Relaxed structures: P63/mmc K3As(10-10) on Cmcm Ta3N5(110)

1 cell of K3As(10-10) on 1 of Ta3N5(110), with [1-210] along [1-10]; the film is strained by +1.0% and −4.9% in the plane and +2.5% along its normal. The learned potential PET-MAD placed the film on the substrate, for up to three pairs of terminations. DFT then relaxed up to 6 Å on each side of the interface, with the rest of the substrate held and the rest of the film rigid, and the same atoms of each slab alone.

The interface (10 As, 30 K, 70 N and 42 Ta atoms), relaxed in r2SCAN+rVV10:
152
Lattice="5.4743 0 0 0 10.272 0 0 0 64" pbc="T T F"
N 0.017 5.902 6.86
N 0.022 9.509 6.863
N 0.725 2.568 7.164
Ta 0.86 7.705 7.396
Ta 1.366 0.642 7.582
Ta 1.364 4.5 7.581
N 2.422 6.398 7.704
N 2.427 9.009 7.699
N 3.302 1.212 8.063
N 3.303 3.927 8.059
Ta 4.069 5.758 8.34
Ta 4.071 9.65 8.341
Ta 4.644 2.568 8.616
N 5.16 7.705 8.888
N 0.367 0.751 9.15
N 0.366 4.384 9.149
N 3.914 5.898 10.454
N 3.913 9.512 10.454
N 4.569 2.568 10.71
Ta 4.955 7.702 10.914
Ta 0.092 0.607 11.142
Ta 0.092 4.526 11.142
N 0.919 6.36 11.495
N 0.922 9.046 11.495
N 1.83 1.224 11.762
N 1.83 3.912 11.762
Ta 2.659 5.753 12.076
Ta 2.659 9.655 12.076
Ta 3.265 2.568 12.305
N 3.649 7.704 12.45
N 4.333 0.757 12.709
N 4.333 4.379 12.709
N 2.53 5.893 14.098
N 2.53 9.515 14.098
N 3.214 2.568 14.356
Ta 3.597 7.704 14.502
Ta 4.203 0.617 14.731
Ta 4.203 4.519 14.731
N 5.033 6.36 15.045
N 5.033 9.048 15.045
N 0.459 1.224 15.385
N 0.459 3.912 15.385
Ta 1.289 5.753 15.699
Ta 1.289 9.655 15.699
Ta 1.895 2.568 15.928
N 2.278 7.704 16.073
N 2.962 0.757 16.332
N 2.962 4.379 16.332
N 1.159 5.893 17.721
N 1.159 9.515 17.721
N 1.843 2.568 17.98
Ta 2.226 7.704 18.125
Ta 2.832 0.617 18.354
Ta 2.832 4.519 18.354
N 3.662 6.36 18.668
N 3.662 9.048 18.668
N 4.563 1.224 19.009
N 4.563 3.912 19.009
Ta 5.392 5.753 19.323
Ta 5.392 9.655 19.323
Ta 0.524 2.568 19.552
N 0.907 7.704 19.697
N 1.591 0.757 19.956
N 1.591 4.379 19.956
N 5.263 5.893 21.345
N 5.263 9.515 21.345
N 0.472 2.568 21.603
Ta 0.856 7.704 21.748
Ta 1.462 0.617 21.977
Ta 1.462 4.519 21.977
N 2.291 6.36 22.291
N 2.291 9.048 22.291
N 3.192 1.224 22.632
N 3.192 3.912 22.632
Ta 4.021 5.753 22.946
Ta 4.021 9.655 22.946
Ta 4.627 2.568 23.175
N 5.011 7.704 23.32
N 0.221 0.757 23.579
N 0.221 4.379 23.579
N 3.892 5.893 24.968
N 3.892 9.515 24.968
N 4.576 2.568 25.227
Ta 4.959 7.704 25.372
Ta 0.091 0.617 25.601
Ta 0.091 4.519 25.601
N 0.924 6.357 25.872
N 0.925 9.051 25.876
N 1.821 1.233 26.244
N 1.82 3.902 26.243
Ta 2.647 5.72 26.507
Ta 2.648 9.687 26.509
Ta 3.286 2.565 26.857
N 3.662 7.704 26.963
N 4.32 0.767 27.234
N 4.319 4.37 27.231
N 2.392 5.889 28.496
N 2.399 9.521 28.502
N 3.123 2.566 28.922
Ta 3.611 7.703 29.001
Ta 4.146 0.628 29.323
Ta 4.145 4.501 29.311
N 4.948 9.06 29.545
N 4.93 6.344 29.588
Ta 1.378 5.782 30.049
N 0.335 1.235 30.089
N 0.339 3.891 30.067
Ta 1.381 9.612 30.052
N 2.091 7.699 30.536
Ta 1.851 2.57 30.568
N 2.787 0.645 30.822
N 2.791 4.495 30.806
K 4.572 2.533 32.196
K 3.134 6.209 32.949
K 2.56 9.508 33.278
As 1.866 2.667 33.404
As 5.253 7.931 35.031
K 5.391 4.673 35.144
K 5.165 0.897 35.219
K 2.47 2.743 36.709
K 2.502 7.825 36.689
K 5.217 6.137 38.435
K 5.219 9.614 38.438
As 5.218 2.739 38.523
K 2.479 0.996 40.144
K 2.483 4.483 40.146
As 2.48 7.875 40.057
K 5.218 7.875 41.803
K 5.218 2.739 41.887
K 2.48 6.137 43.545
K 2.482 9.614 43.547
As 2.481 2.739 43.632
As 5.218 7.875 45.167
K 5.216 0.996 45.253
K 5.22 4.483 45.255
K 2.48 7.875 46.913
K 2.481 2.739 46.996
As 5.218 2.739 48.741
K 5.217 6.137 48.654
K 5.219 9.614 48.657
As 2.48 7.875 50.276
K 2.479 0.996 50.362
K 2.483 4.483 50.365
K 5.218 7.869 51.944
K 5.214 2.735 52.224
K 2.478 6.134 53.716
K 2.478 9.614 53.715
As 2.477 2.735 54.017
As 5.211 7.873 55.235
K 5.213 0.963 55.586
K 5.218 4.517 55.592
K 2.481 7.88 57.118

The strained slab of P63/mmc K3As(10-10) alone (10 As and 30 K atoms), relaxed in r2SCAN+rVV10:
40
Lattice="5.4743 0 0 0 10.272 0 0 0 40.32" pbc="T T F"
K 5.194 2.737 7.439
K 2.457 6.091 8.987
K 2.459 9.65 8.982
As 2.459 2.734 9.302
As 5.195 7.871 10.537
K 5.194 0.994 10.822
K 5.195 4.474 10.825
K 2.458 7.87 12.349
K 2.459 2.732 12.58
K 5.196 6.135 14.194
K 5.197 9.612 14.196
As 5.197 2.738 14.281
As 2.459 7.874 15.816
K 2.457 0.995 15.902
K 2.461 4.481 15.904
K 5.197 2.737 17.645
K 5.196 7.874 17.562
K 2.458 6.135 19.303
K 2.46 9.612 19.306
As 2.46 2.738 19.39
As 5.196 7.874 20.925
K 5.194 0.995 21.011
K 5.198 4.481 21.014
K 2.459 7.874 22.671
K 2.459 2.737 22.754
K 5.196 6.135 24.412
K 5.197 9.612 24.415
As 5.197 2.738 24.5
As 2.459 7.874 26.034
K 2.457 0.995 26.121
K 2.461 4.481 26.123
K 5.196 7.868 27.702
K 5.192 2.733 27.983
K 2.456 6.133 29.475
K 2.456 9.613 29.473
As 2.455 2.733 29.776
As 5.19 7.872 30.993
K 5.192 0.962 31.344
K 5.197 4.516 31.351
K 2.46 7.878 32.876
